Relaxed surfaces of B7N7Mo4S8NiCoMnCl6 (P-3)

Miller indices refer to the conventional cell with roughly a = 6.5 Å, c = 30.6 Å. A slab's termination, or an adsorbate's site, needn't be the most stable one. Unless it was free, the lattice is the bulk crystal's, which may come from another functional.

A (0001) slab (14 B, 12 Cl, 2 Co, 2 Mn, 8 Mo, 14 N, 2 Ni and 16 S atoms), relaxed in r2SCAN+rVV10:
70
Lattice="6.5013 0 0 -3.2507 5.6303 0 0 0 42.0615" pbc="T T F"
N 1.394 0.268 7.301
B 2.787 0.536 7.293
N 5.572 1.073 7.301
B 0.464 1.341 7.291
N 3.251 1.877 7.309
B 4.644 2.146 7.293
N 0.928 2.681 7.26
B 2.321 2.949 7.293
N -1.393 3.486 7.26
B 0 3.754 7.256
N 2.786 4.289 7.301
B -2.322 4.558 7.291
N 0.465 5.094 7.26
B 1.857 5.362 7.291
S 0 0 10.653
S 3.246 0.002 10.654
S 1.63 2.818 10.654
S 4.877 2.81 10.654
Mo 0.004 1.876 12.185
Mo 3.251 1.877 12.186
Mo -1.628 4.689 12.185
Mo 1.624 4.696 12.185
S 0 0 13.721
S -1.62 2.808 13.715
S 1.629 2.824 13.715
S -0.009 5.629 13.715
Cl 1 1.838 17.032
Cl -2.158 3.845 17.032
Cl 1.159 5.577 17.032
Ni 0 0 18.298
Mn 3.251 1.877 18.282
Co 0 3.754 18.289
Cl -1.016 1.862 19.547
Cl 2.146 3.82 19.547
Cl -1.131 5.579 19.547
Cl 4.381 0.051 22.515
Cl 1.104 1.81 22.515
Cl 4.266 3.769 22.515
Ni 0 0 23.763
Co 3.251 1.877 23.773
Mn 0 3.754 23.779
Cl 2.092 0.054 25.029
Cl 5.409 1.785 25.029
Cl 2.251 3.792 25.029
S 0 0 28.34
S 3.26 0.001 28.346
S 1.622 2.807 28.346
S 4.871 2.823 28.346
Mo 1.626 0.934 29.877
Mo 4.879 0.941 29.877
Mo 0 3.754 29.875
Mo 3.246 3.755 29.877
S 0 0 31.408
S -1.626 2.821 31.407
S 1.621 2.812 31.407
S 0.005 5.628 31.407
B 1.393 0.268 34.77
N 2.786 0.537 34.802
B 5.572 1.072 34.77
N 0.464 1.341 34.761
B 3.251 1.877 34.806
N 4.644 2.144 34.802
B 0.93 2.682 34.769
N 2.323 2.95 34.802
B -1.393 3.485 34.769
N 0 3.754 34.752
B 2.786 4.289 34.77
N -2.321 4.558 34.761
B 0.464 5.095 34.769
N 1.857 5.362 34.761

A (0001) slab (14 B, 12 Cl, 2 Co, 2 Mn, 8 Mo, 14 N, 2 Ni and 16 S atoms), relaxed in r2SCAN+rVV10:
70
Lattice="6.5013 0 0 -3.2507 5.6303 0 0 0 42.301" pbc="T T F"
Cl 4.387 0.05 7.243
Cl 1.101 1.806 7.243
Cl 4.264 3.774 7.243
Ni 0 0 8.497
Co 3.251 1.877 8.504
Mn 0 3.754 8.513
Cl 2.095 0.054 9.764
Cl 5.407 1.787 9.764
Cl 2.25 3.789 9.764
S 0 0 13.092
S 3.259 0.001 13.099
S 1.622 2.807 13.099
S 4.871 2.822 13.099
Mo 1.626 0.934 14.629
Mo 4.879 0.941 14.629
Mo 0 3.754 14.627
Mo 3.247 3.755 14.629
S 0 0 16.161
S -1.626 2.821 16.16
S 1.621 2.812 16.16
S 0.005 5.628 16.16
B 1.393 0.268 19.507
N 2.786 0.537 19.534
B 5.572 1.072 19.507
N 0.464 1.341 19.496
B 3.251 1.877 19.54
N 4.644 2.144 19.534
B 0.93 2.681 19.505
N 2.323 2.95 19.534
B -1.393 3.485 19.505
N 0 3.754 19.486
B 2.786 4.29 19.507
N -2.321 4.558 19.496
B 0.464 5.095 19.505
N 1.857 5.362 19.496
N 1.394 0.268 22.805
B 2.787 0.536 22.796
N 5.572 1.073 22.805
B 0.464 1.341 22.795
N 3.251 1.877 22.815
B 4.644 2.146 22.796
N 0.928 2.681 22.767
B 2.321 2.949 22.796
N -1.393 3.486 22.767
B 0 3.754 22.761
N 2.786 4.289 22.805
B -2.322 4.558 22.795
N 0.465 5.094 22.767
B 1.857 5.362 22.795
S 0 0 26.14
S 3.246 0.002 26.141
S 1.63 2.818 26.141
S 4.876 2.81 26.141
Mo 0.004 1.876 27.672
Mo 3.251 1.877 27.674
Mo -1.628 4.689 27.672
Mo 1.624 4.696 27.672
S 0 0 29.209
S -1.62 2.808 29.202
S 1.629 2.823 29.202
S -0.009 5.629 29.202
Cl 1 1.841 32.537
Cl -2.156 3.843 32.537
Cl 1.156 5.576 32.537
Ni 0 0 33.804
Mn 3.251 1.877 33.788
Co 0 3.754 33.797
Cl -1.014 1.856 35.058
Cl 2.15 3.824 35.058
Cl -1.136 5.58 35.058
